Relaxed surfaces of TiO2 (I41/amd)

Miller indices refer to the conventional cell with roughly a = 3.8 Å, c = 9.6 Å. A slab's termination, or an adsorbate's site, needn't be the most stable one. Unless it was free, the lattice is the bulk crystal's, which may come from another functional.

A (101) slab with H added as an adsorbate (HO24Ti12), relaxed in r2SCAN+U with the first 12 atoms held:
37
Lattice="1.892 5.1641 0 -7.5679 0 0 0 0 24.0787" pbc="T T F"
O -5.682 2.238 6.135
O -1.898 2.238 6.135
O -3.788 4.342 6.815
O -0.004 4.342 6.814
Ti -5.68 3.832 7.029
Ti -1.896 3.832 7.029
O -3.789 0.64 7.512
O -0.005 0.64 7.512
Ti -5.679 1.042 7.528
Ti -1.895 1.042 7.529
O -5.679 2.853 8.52
O -1.894 2.853 8.52
O -5.674 0.598 9.586
O -1.908 0.598 9.592
Ti -5.697 2.374 10.445
Ti -1.888 2.337 10.486
O 0.001 2.743 10.515
O -3.776 2.75 10.526
O -5.675 4.261 11.036
O -1.89 4.256 11.093
Ti -3.762 4.619 11.064
Ti 0.014 4.645 11.102
O -1.853 1.231 12.024
O -5.677 1.27 12.014
O 0.035 4.107 13.073
O -3.828 4.16 13.057
Ti -5.663 0.891 13.888
Ti -1.846 0.775 14.04
O -3.755 1.163 14.034
O 0.037 1.098 14.136
Ti -3.763 3.071 14.461
Ti 0.014 3.146 14.574
O -1.882 2.598 14.786
O -5.637 2.656 14.778
O -3.561 4.734 15.524
O -0.064 4.721 15.469
H -2.675 4.814 15.907
